Relaxed structures: R-3m PdCoO2(0001) on Cmcm CaPtO3(110)

11 cells of PdCoO2(0001) on 2 of CaPtO3(110), with [41-50] along [001]; the film is strained by +3.4% and −2.7% in the plane and +0.1% along its normal. The learned potential PET-MAD placed the film on the substrate, for up to three pairs of terminations. DFT then relaxed up to 6 Å on each side of the interface, with the rest of the substrate held and the rest of the film rigid, and the same atoms of each slab alone.

The interface (32 Ca, 22 Co, 140 O, 22 Pd and 32 Pt atoms), relaxed in r2SCAN+rVV10:
248
Lattice="0 7.3569 0 -10.3379 0 0 0 0 48" pbc="T T F"
O -7.044 3.848 6.735
O -1.875 3.848 6.735
O -7.042 7.208 6.734
O -1.873 7.208 6.734
Ca -5.908 1.849 7.157
Ca -0.739 1.849 7.157
O -9.153 5.524 7.451
O -3.984 5.524 7.451
Pt -8.517 3.723 7.912
Pt -3.348 3.723 7.912
Pt -8.515 7.325 7.91
Pt -3.346 7.325 7.91
O -7.856 1.846 8.208
O -2.688 1.846 8.208
Ca -6.093 5.526 8.18
Ca -0.924 5.526 8.18
O -5.223 0.323 8.953
O -0.054 0.323 8.953
O -5.221 3.361 8.952
O -0.052 3.361 8.952
O -8.089 3.976 9.834
O -2.92 3.976 9.834
O -8.092 7.058 9.832
O -2.923 7.058 9.832
Ca -6.867 1.84 10.195
Ca -1.698 1.84 10.195
O -5.356 5.518 10.506
O -0.187 5.518 10.506
Pt -9.776 3.679 10.868
Pt -4.607 3.679 10.868
Pt -9.777 7.355 10.868
Pt -4.607 7.355 10.868
O -9.006 1.838 11.144
O -3.837 1.838 11.144
Ca -7.371 5.518 11.565
Ca -2.202 5.518 11.565
O -6.296 0.347 11.984
O -1.127 0.347 11.984
O -6.296 3.331 11.984
O -1.127 3.331 11.984
O -9.044 4.026 12.756
O -3.875 4.026 12.756
O -9.044 7.009 12.756
O -3.875 7.009 12.756
Ca -7.898 1.839 13.122
Ca -2.729 1.839 13.122
O -6.342 5.518 13.618
O -1.173 5.518 13.618
Pt -5.563 0 13.867
Pt -0.394 0 13.867
Pt -5.563 3.679 13.867
Pt -0.394 3.679 13.867
O -9.953 1.839 14.115
O -4.784 1.839 14.115
Ca -8.398 5.518 14.612
Ca -3.228 5.518 14.612
O -7.251 0.347 14.977
O -2.082 0.347 14.977
O -7.251 3.331 14.977
O -2.082 3.331 14.977
O -9.999 4.026 15.75
O -4.83 4.026 15.75
O -9.999 7.009 15.75
O -4.83 7.009 15.75
Ca -8.853 1.839 16.115
Ca -3.684 1.839 16.115
O -7.297 5.518 16.612
O -2.128 5.518 16.612
Pt -6.518 0 16.86
Pt -1.349 0 16.86
Pt -6.518 3.679 16.86
Pt -1.349 3.679 16.86
O -5.739 1.839 17.109
O -0.57 1.839 17.109
Ca -9.352 5.518 17.605
Ca -4.184 5.518 17.605
O -8.206 0.347 17.971
O -3.037 0.347 17.971
O -8.206 3.331 17.971
O -3.037 3.331 17.971
O -5.785 4.026 18.743
O -0.616 4.026 18.743
O -5.785 7.009 18.743
O -0.616 7.009 18.743
Ca -9.808 1.839 19.109
Ca -4.639 1.839 19.109
O -8.252 5.518 19.605
O -3.083 5.518 19.605
Pt -7.473 0 19.854
Pt -2.304 0 19.854
Pt -7.473 3.679 19.854
Pt -2.304 3.679 19.854
O -6.694 1.839 20.102
O -1.525 1.839 20.102
Ca -10.307 5.518 20.598
Ca -5.138 5.518 20.598
O -9.161 0.347 20.964
O -3.992 0.347 20.964
O -9.161 3.331 20.964
O -3.992 3.331 20.964
O -6.74 4.026 21.736
O -1.571 4.026 21.736
O -6.74 7.009 21.736
O -1.571 7.009 21.736
Ca -5.594 1.839 22.102
Ca -0.425 1.839 22.102
O -9.207 5.518 22.598
O -4.038 5.518 22.598
Pt -8.428 0 22.847
Pt -3.259 0 22.847
Pt -8.428 3.679 22.847
Pt -3.259 3.679 22.847
O -7.649 1.839 23.096
O -2.48 1.839 23.096
Ca -6.093 5.518 23.592
Ca -0.925 5.518 23.592
O -10.116 0.347 23.957
O -4.947 0.347 23.957
O -10.116 3.331 23.957
O -4.947 3.331 23.957
O -7.685 4.021 24.718
O -2.535 4.028 24.717
O -7.696 7.005 24.712
O -2.536 7.009 24.722
Ca -6.571 1.842 25.121
Ca -1.405 1.833 25.118
O -10.128 5.501 25.546
O -4.971 5.527 25.56
Pt -4.235 0.015 25.849
Pt -9.375 3.657 25.838
Pt -4.221 3.686 25.844
Pt -9.39 7.348 25.834
O -8.628 1.821 26.138
O -3.474 1.849 26.118
Ca -7.003 5.532 26.505
Ca -1.84 5.512 26.488
O -0.737 0.346 26.877
O -5.929 0.376 26.88
O -0.719 3.294 26.89
O -5.878 3.338 26.955
O -8.583 3.953 27.695
O -3.446 4.045 27.695
O -8.661 7.003 27.696
O -3.522 7.066 27.728
Ca -2.421 1.863 28.15
Ca -7.574 1.823 28.185
O -0.619 5.449 28.42
O -5.838 5.551 28.495
Pt -10.236 3.645 28.915
Pt -5.048 3.771 28.943
Pt -10.332 7.268 28.907
Pt -5.177 7.356 28.958
Ca -7.993 5.493 29.268
Ca -2.678 5.578 29.318
O -9.611 1.747 29.466
O -4.412 1.894 29.477
O -1.788 0.292 29.679
O -1.675 3.41 29.707
O -7.004 0.228 29.798
O -6.778 3.503 29.913
Pd -9.292 3.991 31.432
Pd -0.003 6.334 31.406
Pd -9.716 1.484 31.484
Pd -4.262 2.182 31.484
Pd -3.833 4.699 31.513
Pd -4.904 7.06 31.484
Pd -2.11 0.503 31.584
Pd -6.985 2.141 31.587
Pd -1.534 3.255 31.606
Pd -6.447 4.515 31.642
Pd -7.562 6.981 31.617
O -9.821 1.256 33.516
O -4.198 2.53 33.513
O -8.914 3.924 33.542
O -3.271 5.223 33.529
O -0.419 5.925 33.508
O -2.324 0.558 33.566
O -7.018 1.899 33.566
O -1.395 3.226 33.58
O -6.101 4.623 33.591
O -7.942 6.599 33.559
O -5.121 7.225 33.571
Co -0.738 0.137 34.491
Co -8.265 0.818 34.51
Co -5.434 1.469 34.505
Co -2.626 2.137 34.516
Co -10.14 2.825 34.506
Co -7.333 3.497 34.515
Co -4.496 4.151 34.498
Co -1.684 4.825 34.487
Co -9.213 5.496 34.498
Co -6.381 6.174 34.541
Co -3.561 6.812 34.511
O -6.687 0.404 35.475
O -3.87 1.044 35.468
O -1.045 1.72 35.465
O -8.569 2.404 35.462
O -5.747 3.06 35.458
O -2.932 3.732 35.459
O -0.112 4.411 35.459
O -7.64 5.076 35.473
O -4.798 5.723 35.471
O -1.97 6.406 35.455
O -9.506 7.086 35.457
Pd -6.691 0.381 37.453
Pd -3.872 1.05 37.453
Pd -1.052 1.719 37.453
Pd -8.571 2.387 37.453
Pd -5.751 3.056 37.453
Pd -2.932 3.725 37.453
Pd -0.113 4.394 37.453
Pd -7.631 5.063 37.453
Pd -4.812 5.731 37.453
Pd -1.992 6.4 37.453
Pd -9.511 7.069 37.453
O -6.697 0.373 39.418
O -3.878 1.042 39.418
O -1.058 1.711 39.418
O -8.577 2.38 39.418
O -5.758 3.049 39.418
O -2.938 3.717 39.418
O -0.119 4.386 39.418
O -7.637 5.055 39.418
O -4.818 5.724 39.418
O -1.998 6.393 39.418
O -9.517 7.061 39.418
Co -2.301 0.624 40.402
Co -9.82 1.292 40.402
Co -7 1.961 40.402
Co -4.181 2.63 40.402
Co -1.361 3.299 40.402
Co -8.88 3.968 40.402
Co -6.061 4.636 40.402
Co -3.241 5.305 40.402
Co -0.422 5.974 40.402
Co -7.94 6.643 40.402
Co -5.121 7.312 40.402
O -0.729 0.195 41.267
O -8.248 0.863 41.267
O -5.428 1.532 41.267
O -2.609 2.201 41.267
O -10.127 2.87 41.267
O -7.308 3.539 41.267
O -4.489 4.207 41.267
O -1.669 4.876 41.267
O -9.188 5.545 41.267
O -6.368 6.214 41.267
O -3.549 6.883 41.267

The strained slab of R-3m PdCoO2(0001) alone (22 Co, 44 O and 22 Pd atoms), relaxed in r2SCAN+rVV10:
88
Lattice="0 7.3569 0 -10.3379 0 0 0 0 23.04" pbc="T T F"
Pd -2.304 0.604 6.638
Pd -9.822 1.273 6.638
Pd -7.003 1.942 6.638
Pd -4.183 2.611 6.638
Pd -1.364 3.279 6.638
Pd -8.882 3.948 6.638
Pd -6.063 4.617 6.638
Pd -3.243 5.286 6.638
Pd -0.424 5.955 6.638
Pd -7.942 6.623 6.638
Pd -5.123 7.292 6.639
O -2.323 0.56 8.674
O -9.842 1.228 8.675
O -7.023 1.897 8.675
O -4.203 2.567 8.675
O -1.384 3.235 8.675
O -8.902 3.904 8.675
O -6.083 4.573 8.675
O -3.263 5.241 8.675
O -0.444 5.91 8.675
O -7.962 6.579 8.675
O -5.143 7.248 8.675
Co -0.748 0.138 9.631
Co -8.267 0.806 9.631
Co -5.447 1.475 9.63
Co -2.628 2.144 9.631
Co -10.146 2.813 9.631
Co -7.327 3.482 9.63
Co -4.507 4.15 9.631
Co -1.688 4.819 9.63
Co -9.206 5.488 9.631
Co -6.387 6.157 9.631
Co -3.567 6.826 9.631
O -6.691 0.385 10.59
O -3.872 1.054 10.591
O -1.052 1.723 10.59
O -8.57 2.391 10.59
O -5.751 3.06 10.59
O -2.932 3.729 10.59
O -0.112 4.398 10.59
O -7.631 5.066 10.59
O -4.811 5.736 10.59
O -1.992 6.404 10.59
O -9.511 7.073 10.59
Pd -6.696 0.377 12.588
Pd -3.877 1.046 12.588
Pd -1.057 1.715 12.588
Pd -8.576 2.384 12.588
Pd -5.756 3.053 12.588
Pd -2.937 3.722 12.588
Pd -0.117 4.39 12.588
Pd -7.636 5.059 12.588
Pd -4.816 5.728 12.588
Pd -1.997 6.397 12.588
Pd -9.515 7.066 12.588
O -6.702 0.37 14.553
O -3.883 1.038 14.553
O -1.063 1.707 14.553
O -8.582 2.376 14.553
O -5.762 3.045 14.553
O -2.943 3.714 14.553
O -0.123 4.383 14.553
O -7.642 5.051 14.553
O -4.823 5.72 14.553
O -2.003 6.389 14.553
O -9.522 7.058 14.553
Co -2.306 0.62 15.536
Co -9.825 1.289 15.536
Co -7.005 1.958 15.536
Co -4.186 2.626 15.536
Co -1.366 3.295 15.536
Co -8.885 3.964 15.536
Co -6.065 4.633 15.536
Co -3.246 5.301 15.536
Co -0.426 5.97 15.536
Co -7.945 6.639 15.536
Co -5.125 7.308 15.536
O -0.734 0.191 16.402
O -8.253 0.86 16.402
O -5.433 1.529 16.402
O -2.614 2.197 16.402
O -10.132 2.866 16.402
O -7.313 3.535 16.402
O -4.493 4.204 16.402
O -1.674 4.873 16.402
O -9.193 5.542 16.402
O -6.373 6.21 16.402
O -3.554 6.879 16.402

The interface (32 Ca, 22 Co, 140 O, 22 Pd and 32 Pt atoms), relaxed in r2SCAN+rVV10:
248
Lattice="0 7.3569 0 -10.3379 0 0 0 0 50.4" pbc="T T F"
O -9.605 0.928 7.62
O -4.436 0.928 7.62
O -7.191 4.321 8.176
O -2.022 4.321 8.176
Ca -6.016 2.398 8.289
Ca -0.847 2.398 8.289
O -9.485 5.71 8.874
O -4.316 5.71 8.874
Pt -8.913 0.264 9.239
Pt -3.744 0.264 9.239
Pt -8.693 3.95 9.304
Pt -3.524 3.95 9.304
O -7.96 2.01 9.413
O -2.792 2.01 9.413
Ca -6.332 5.598 9.895
Ca -1.163 5.598 9.895
O -5.32 0.347 10.445
O -0.151 0.347 10.445
O -5.327 3.416 10.367
O -0.158 3.416 10.367
O -8.075 7.033 11.139
O -2.906 7.033 11.139
O -8.115 3.99 11.208
O -2.946 3.99 11.208
Ca -6.946 1.832 11.477
Ca -1.777 1.832 11.477
O -5.365 5.515 12.005
O -0.196 5.515 12.005
Pt -9.793 3.674 12.277
Pt -4.623 3.674 12.277
Pt -9.754 7.351 12.287
Pt -4.585 7.351 12.287
O -8.997 1.837 12.513
O -3.828 1.837 12.513
Ca -7.418 5.553 12.986
Ca -2.249 5.553 12.986
O -6.296 0.347 13.38
O -1.127 0.347 13.38
O -6.296 3.331 13.38
O -1.127 3.331 13.38
O -9.044 4.026 14.152
O -3.875 4.026 14.152
O -9.044 7.009 14.152
O -3.875 7.009 14.152
Ca -7.898 1.839 14.518
Ca -2.729 1.839 14.518
O -6.342 5.518 15.014
O -1.173 5.518 15.014
Pt -5.563 0 15.262
Pt -0.394 0 15.262
Pt -5.563 3.679 15.262
Pt -0.394 3.679 15.262
O -9.953 1.839 15.511
O -4.784 1.839 15.511
Ca -8.398 5.518 16.007
Ca -3.228 5.518 16.007
O -7.251 0.347 16.373
O -2.082 0.347 16.373
O -7.251 3.331 16.373
O -2.082 3.331 16.373
O -9.999 4.026 17.145
O -4.83 4.026 17.145
O -9.999 7.009 17.145
O -4.83 7.009 17.145
Ca -8.853 1.839 17.511
Ca -3.684 1.839 17.511
O -7.297 5.518 18.007
O -2.128 5.518 18.007
Pt -6.518 0 18.256
Pt -1.349 0 18.256
Pt -6.518 3.679 18.256
Pt -1.349 3.679 18.256
O -5.739 1.839 18.505
O -0.57 1.839 18.505
Ca -9.352 5.518 19.001
Ca -4.184 5.518 19.001
O -8.206 0.347 19.366
O -3.037 0.347 19.366
O -8.206 3.331 19.366
O -3.037 3.331 19.366
O -5.785 4.026 20.139
O -0.616 4.026 20.139
O -5.785 7.009 20.139
O -0.616 7.009 20.139
Ca -9.808 1.839 20.504
Ca -4.639 1.839 20.504
O -8.252 5.518 21.001
O -3.083 5.518 21.001
Pt -7.473 0 21.249
Pt -2.304 0 21.249
Pt -7.473 3.679 21.249
Pt -2.304 3.679 21.249
O -6.694 1.839 21.498
O -1.525 1.839 21.498
Ca -10.307 5.518 21.994
Ca -5.138 5.518 21.994
O -9.161 0.347 22.36
O -3.992 0.347 22.36
O -9.161 3.331 22.36
O -3.992 3.331 22.36
O -6.74 4.026 23.132
O -1.571 4.026 23.132
O -6.74 7.009 23.132
O -1.571 7.009 23.132
Ca -5.594 1.839 23.498
Ca -0.425 1.839 23.498
O -9.207 5.518 23.994
O -4.038 5.518 23.994
Pt -8.428 0 24.243
Pt -3.259 0 24.243
Pt -8.428 3.679 24.243
Pt -3.259 3.679 24.243
O -7.649 1.839 24.491
O -2.48 1.839 24.491
Ca -6.093 5.518 24.987
Ca -0.925 5.518 24.987
O -10.116 0.347 25.353
O -4.947 0.347 25.353
O -10.116 3.331 25.353
O -4.947 3.331 25.353
O -7.689 4.023 26.111
O -2.524 4.02 26.107
O -7.709 7.021 26.118
O -2.516 7.005 26.112
Ca -6.553 1.833 26.489
Ca -1.37 1.843 26.517
O -4.949 5.508 26.948
O -10.142 5.523 26.978
Pt -9.39 3.677 27.241
Pt -4.207 3.654 27.23
Pt -4.188 7.351 27.233
Pt -9.382 0.003 27.251
O -8.592 1.843 27.462
O -3.428 1.826 27.519
Ca -6.997 5.49 27.88
Ca -1.851 5.487 27.853
O -5.876 3.295 28.305
O -0.766 3.41 28.286
O -5.842 0.376 28.384
O -0.738 0.233 28.489
O -8.508 6.972 28.99
O -3.328 6.969 29.022
O -3.437 3.941 29.083
O -8.639 4.055 29.083
Ca -7.432 1.831 29.495
Ca -2.404 1.773 29.561
O -5.815 5.493 29.846
O -9.531 1.924 30.056
Pt -5.087 3.697 30.331
Pt -5.132 7.3 30.286
Pt -10.153 0.152 30.385
Pt -10.252 3.678 30.379
Ca -2.671 5.329 30.642
Ca -7.91 5.406 30.677
O -4.479 1.83 30.922
O -0.476 5.618 30.922
O -1.694 3.244 31.15
O -6.847 3.395 31.191
O -8.567 0.063 31.563
O -4.112 6.572 31.775
Pd -4.296 4.48 32.817
Pd -0.395 0.801 32.928
Pd -9.602 3.533 32.923
Pd -5.93 6.896 32.897
Pd -4.758 1.977 32.97
Pd -0.899 5.57 33.009
Pd -7.936 1.369 33.086
Pd -1.923 2.985 33.059
Pd -6.875 3.88 33.085
Pd -3.039 0.012 33.197
Pd -8.63 6.334 33.229
O -4.853 2.14 35.008
O -3.935 4.827 34.999
O -1.093 5.513 35.035
O -5.82 6.825 35.035
O -2.913 0.184 35.127
O -0.175 0.827 35.062
O -7.68 1.516 35.072
O -2.045 2.832 35.056
O -9.554 3.488 35.055
O -6.764 4.161 35.069
O -8.617 6.12 35.156
Co -8.925 0.4 36.033
Co -6.095 1.063 35.996
Co -3.278 1.751 36.02
Co -0.467 2.408 36.016
Co -7.984 3.075 36.033
Co -5.157 3.743 35.988
Co -2.359 4.416 35.99
Co -9.869 5.058 36.039
Co -7.034 5.739 36.04
Co -4.224 6.407 35.993
Co -1.383 7.093 36.041
O -4.528 0.64 36.964
O -1.706 1.325 36.986
O -9.233 1.982 36.976
O -6.391 2.646 36.968
O -3.594 3.335 36.96
O -0.79 3.99 36.971
O -8.289 4.644 36.998
O -5.446 5.321 36.961
O -2.654 5.99 36.968
O -10.156 6.659 36.987
O -7.336 7.341 36.978
Pd -4.533 0.638 38.966
Pd -1.713 1.307 38.966
Pd -9.232 1.976 38.966
Pd -6.412 2.645 38.966
Pd -3.593 3.314 38.966
Pd -0.773 3.983 38.966
Pd -8.292 4.651 38.966
Pd -5.473 5.32 38.966
Pd -2.653 5.989 38.966
Pd -10.172 6.658 38.966
Pd -7.352 7.327 38.966
O -4.539 0.631 40.931
O -1.72 1.3 40.931
O -9.238 1.968 40.931
O -6.419 2.637 40.931
O -3.599 3.306 40.931
O -0.78 3.975 40.931
O -8.298 4.644 40.931
O -5.479 5.312 40.931
O -2.659 5.981 40.931
O -10.178 6.65 40.931
O -7.359 7.319 40.931
Co -2.962 0.212 41.914
Co -0.143 0.881 41.914
Co -7.661 1.55 41.914
Co -4.842 2.219 41.914
Co -2.022 2.887 41.914
Co -9.541 3.556 41.914
Co -6.721 4.225 41.914
Co -3.902 4.894 41.914
Co -1.083 5.563 41.914
Co -8.601 6.231 41.914
Co -5.782 6.9 41.914
O -8.909 0.452 42.78
O -6.09 1.121 42.78
O -3.27 1.79 42.78
O -0.451 2.458 42.78
O -7.969 3.127 42.78
O -5.15 3.796 42.78
O -2.33 4.465 42.78
O -9.849 5.134 42.78
O -7.029 5.803 42.78
O -4.21 6.471 42.78
O -1.39 7.14 42.78
